Relaxed structures from a DFT study of interstitial F in amorphous InGaZnO4 of low density (4.75 g/cm³)

They can include metastable forms and reference structures, such as a clean host or a free molecule. Learned potentials proposed many of the starting structures, and made any amorphous part.

A periodic cell (FGa24In24O96Zn24, charge -1), relaxed in r2SCAN:
169
Lattice="13.9141 0 0 0 13.9141 0 0 0 13.9141" pbc="T T T"
O 6.265 9.039 0.124
O 11.059 8.843 0.245
O 3.646 5.886 0.272
Zn 2.297 9.904 0.313
Zn 4.837 1.455 0.361
O 6.843 1.555 0.45
In 7.329 7.235 0.536
O 6.653 12.339 0.502
O 4.085 13.607 0.602
In 11.09 10.972 0.668
In 13.286 8.492 0.775
O 0.351 5.667 0.93
O 1.457 8.293 0.886
O 8.972 10.816 1.017
O 13.11 10.555 1.144
F 9.425 2.412 1.338
Zn 9.336 4.778 1.292
O 11.329 4.464 1.391
Zn 2.179 6.539 1.411
O 4.926 3.198 1.557
Ga 5.254 12.64 1.628
O 9.015 6.665 1.68
Zn 5.442 9.082 1.841
O 11.231 0.454 1.985
Zn 6.793 2.665 2.047
Zn 10.415 7.937 1.966
Zn 12.772 5.561 2.139
O 2.164 10.953 2.11
In 11.413 2.512 2.322
O 6.312 7.376 2.444
O 12.294 7.524 2.372
O 7.95 4.277 2.585
O 5.049 10.954 2.666
O 3.865 8.501 2.787
Ga 9.142 10.865 2.838
In 0.236 11.225 2.794
O 10.834 11.669 2.765
Zn 4.156 4.113 3.04
O 2.897 5.695 3.071
Zn 7.656 6.149 3.185
O 9.62 9.16 3.264
Ga 3.318 10.179 3.297
Ga 11.617 13.202 3.333
O 5.666 13.43 3.278
O 13.229 2.501 3.377
O 13.495 13.053 3.435
O 7.041 2.051 3.891
O 10.124 2.748 4.025
O 12.518 5.313 4.035
In 4.703 6.985 3.953
O 7.932 11.51 4.037
Ga 6.125 11.799 4.024
Ga 8.386 3.328 4.123
O 5.605 5.125 4.234
Zn 12.64 7.234 4.363
O 3.918 2.852 4.546
Ga 1.836 5.84 4.617
O 0.739 7.321 4.574
O 13.853 10.193 4.558
In 13.623 0.896 4.735
In 5.339 1.258 4.735
Ga 13.219 3.821 4.746
O 8.516 6.729 4.758
O 11.631 0.146 4.966
O 2.792 9.855 5.002
O 1.071 4.272 5.129
In 9.535 8.413 5.162
Ga 1.173 8.978 5.2
O 5.482 11.077 5.578
O 1.438 1.125 5.713
O 8.172 4.172 5.715
O 3.344 6.176 5.668
O 11.49 8.041 5.659
In 10.724 1.84 5.783
Zn 2.215 2.826 5.751
O 4.315 13.74 5.773
O 5.735 7.521 5.852
O 12.609 2.627 6.024
In 4.663 4.363 5.979
Zn 8.37 11.486 5.995
Zn 13.846 11.448 6.125
In 7.332 6.093 6.28
O 8.186 9.53 6.323
O 1.583 12.207 6.493
In 5.993 9.385 6.746
Zn 2.559 13.837 6.72
O 5.721 2.089 6.801
O 9.812 12.369 6.832
Ga 5.333 12.589 6.76
O 7.116 12.871 6.805
O 9.092 1.539 6.937
O 1.118 9.1 7.041
Zn 3.941 7.24 7.136
In 7.526 2.962 7.226
Zn 12.031 8.992 7.167
O 12.485 10.876 7.218
O 3.285 3.471 7.276
In 2.721 10.646 7.254
O 6.083 4.861 7.485
O 4.07 9.104 7.592
O 8.56 6.835 7.865
O 4.173 11.98 8.025
In 8.657 13.7 7.981
Ga 4.346 2.241 8.122
Zn 8.548 8.792 8.246
In 10.954 11.565 8.363
O 3.407 0.727 8.464
O 10.332 9.418 8.478
O 6.799 9.517 8.696
O 8.599 3.757 8.777
Ga 0.664 9.131 8.832
O 4.093 6.628 8.928
O 12.868 8.515 8.929
Ga 8.632 5.574 9.18
O 1.534 10.743 9.201
O 7.739 0.836 9.569
O 5.166 2.997 9.631
In 5.288 5.157 9.632
O 9.834 12.875 9.564
O 6.143 12.278 9.724
In 4.203 13.248 9.757
Zn 3.65 8.195 9.866
O 1.623 8.123 10.033
Ga 11.495 9.189 9.961
Ga 5.908 10.468 9.965
Zn 8.18 2.58 10.17
O 7.144 5.811 10.271
O 4.12 10.037 10.38
O 11.623 10.953 10.378
O 9.79 5.377 10.597
Ga 7.077 13.489 10.746
Ga 2.421 10.77 10.811
O 5.472 0.453 11.224
O 11.002 7.986 11.213
Ga 5.486 2.316 11.342
Zn 11.332 6.129 11.312
O 3.012 12.479 11.285
In 10.08 12.011 11.43
O 4.56 5.109 11.635
O 7.217 3.075 11.727
O 6.377 10.089 11.704
Ga 1.134 8.167 11.808
In 8.155 5.36 12.041
O 3.924 7.992 11.985
O 8.012 12.578 12.019
O 1.592 6.314 12.121
O 1.591 9.91 12.242
O 9.352 10.209 12.258
Ga 3.421 6.292 12.408
O 12.423 5.055 12.451
Ga 9.988 8.551 12.645
Ga 4.922 9.393 12.589
O 13.442 7.729 12.692
O 4.433 2.587 12.786
O 8.648 7.331 12.809
O 9.174 0.876 12.893
Zn 3.753 12.498 13.021
Ga 0.041 5.939 13.087
O 9.535 4.178 13.245
O 11.157 12.507 13.177
In 7.583 10.776 13.302
Zn 8.323 2.541 13.365
Ga 11.387 3.901 13.49
O 3.99 10.638 13.606
In 5.022 4.388 13.686
O 6.878 5.326 13.729
Zn 7.684 13.809 13.706
In 10.92 0.53 13.853
O 12.011 2.254 13.856

A periodic cell (FGa24In24O96Zn24, charge -1), relaxed in HSE06:
169
Lattice="13.9141 0 0 0 13.9141 0 0 0 13.9141" pbc="T T T"
O 6.283 9.022 0.133
O 11.056 8.867 0.234
O 3.62 5.868 0.268
Zn 2.284 9.885 0.317
Zn 4.837 1.463 0.362
O 6.844 1.558 0.478
In 7.345 7.214 0.536
O 6.663 12.318 0.529
In 11.091 10.986 0.644
O 4.097 13.601 0.601
In 13.28 8.495 0.796
O 0.349 5.633 0.912
O 1.439 8.288 0.926
O 8.975 10.8 0.999
O 13.088 10.544 1.191
O 11.403 4.299 1.325
Zn 9.393 4.747 1.276
F 9.498 2.388 1.363
Zn 2.149 6.505 1.412
O 4.911 3.219 1.555
Ga 5.257 12.644 1.637
O 9.052 6.638 1.665
O 11.44 0.546 1.867
Zn 10.414 7.963 1.949
Zn 5.496 9.082 1.872
Zn 6.772 2.691 2.053
Zn 12.763 5.507 2.111
O 2.168 10.942 2.117
O 12.284 7.475 2.342
O 6.356 7.364 2.445
In 11.365 2.52 2.479
O 7.991 4.267 2.588
O 5.059 10.959 2.676
O 10.796 11.784 2.685
O 3.921 8.502 2.82
Ga 9.148 10.901 2.814
In 0.256 11.23 2.801
Zn 4.125 4.109 3.051
O 2.874 5.697 3.091
Zn 7.721 6.152 3.176
Ga 11.667 13.263 3.24
O 9.665 9.209 3.262
Ga 3.331 10.17 3.296
O 5.662 13.435 3.284
O 13.231 2.522 3.425
O 13.524 13.059 3.433
O 7.004 2.067 3.902
O 12.488 5.282 4.018
In 4.728 6.976 3.963
O 7.943 11.524 4.027
Ga 6.136 11.812 4.024
O 10.078 2.733 4.107
Ga 8.345 3.329 4.146
O 5.577 5.114 4.238
Zn 12.622 7.204 4.352
O 3.901 2.855 4.569
Ga 1.839 5.859 4.644
O 0.723 7.323 4.606
O 13.856 10.206 4.554
In 13.637 0.903 4.729
In 5.316 1.274 4.754
Ga 13.216 3.837 4.797
O 8.518 6.746 4.776
O 11.629 0.216 4.87
O 2.769 9.873 4.986
In 9.53 8.434 5.14
O 1.056 4.303 5.176
Ga 1.167 8.988 5.201
O 11.473 8.044 5.641
O 5.517 11.094 5.584
O 1.421 1.134 5.735
O 8.139 4.183 5.725
O 3.355 6.189 5.677
In 10.729 1.828 5.842
Zn 2.197 2.841 5.785
O 5.758 7.53 5.847
O 4.326 13.749 5.785
In 4.654 4.376 5.989
Zn 8.378 11.51 5.997
O 12.587 2.644 6.063
Zn 13.848 11.432 6.142
In 7.332 6.105 6.293
O 8.199 9.541 6.314
O 1.577 12.203 6.523
In 6.004 9.395 6.735
Zn 2.557 13.833 6.733
O 5.721 2.099 6.82
O 9.822 12.392 6.847
Ga 5.339 12.594 6.77
O 7.121 12.869 6.846
O 9.092 1.544 6.971
O 1.119 9.115 7.041
Zn 3.951 7.259 7.147
In 7.516 2.971 7.231
Zn 12.004 8.989 7.164
O 12.462 10.876 7.213
O 3.291 3.482 7.287
In 2.719 10.654 7.273
O 6.07 4.878 7.481
O 4.083 9.132 7.534
O 8.536 6.828 7.887
O 4.156 12.011 8.02
In 8.664 13.7 8.002
Ga 4.343 2.255 8.138
Zn 8.54 8.791 8.244
In 10.956 11.569 8.369
O 3.41 0.741 8.481
O 10.322 9.427 8.48
O 6.791 9.534 8.686
O 8.577 3.75 8.78
Ga 0.655 9.123 8.826
O 4.103 6.641 8.936
O 12.858 8.516 8.921
Ga 8.605 5.561 9.192
O 1.524 10.728 9.208
O 7.749 0.805 9.592
O 5.159 3.015 9.641
In 5.274 5.164 9.647
O 9.853 12.874 9.569
O 6.101 12.264 9.757
In 4.184 13.254 9.765
Zn 3.622 8.165 9.92
O 1.592 8.116 10.04
Ga 11.488 9.192 9.952
Ga 5.885 10.452 9.97
Zn 8.207 2.551 10.171
O 7.13 5.787 10.293
O 4.098 10.018 10.352
O 11.614 10.949 10.374
O 9.77 5.372 10.597
Ga 2.417 10.762 10.811
Ga 7.052 13.472 10.761
O 5.459 0.461 11.207
O 11.002 7.994 11.208
Ga 5.495 2.318 11.338
Zn 11.324 6.132 11.272
O 3.007 12.467 11.286
In 10.074 12.004 11.427
O 4.527 5.113 11.634
O 7.232 3.048 11.721
O 6.353 10.081 11.713
Ga 1.103 8.172 11.81
O 3.928 7.984 12.009
O 8.006 12.567 12.018
In 8.159 5.349 12.052
O 1.571 6.327 12.123
O 1.585 9.903 12.241
O 9.336 10.202 12.239
O 12.402 5.097 12.443
Ga 3.393 6.288 12.415
Ga 9.986 8.554 12.637
Ga 4.932 9.37 12.628
O 13.439 7.742 12.724
O 4.452 2.596 12.785
O 8.662 7.318 12.82
O 9.178 0.826 12.979
Zn 3.728 12.478 13.035
Ga 0.021 5.939 13.082
O 12.066 2.191 13.229
O 11.168 12.498 13.153
O 9.53 4.158 13.25
In 7.582 10.778 13.287
Zn 8.33 2.504 13.358
Ga 11.401 3.822 13.384
O 3.981 10.617 13.611
In 11.03 0.561 13.743
In 5.005 4.395 13.681
O 6.854 5.336 13.708
Zn 7.709 13.789 13.78
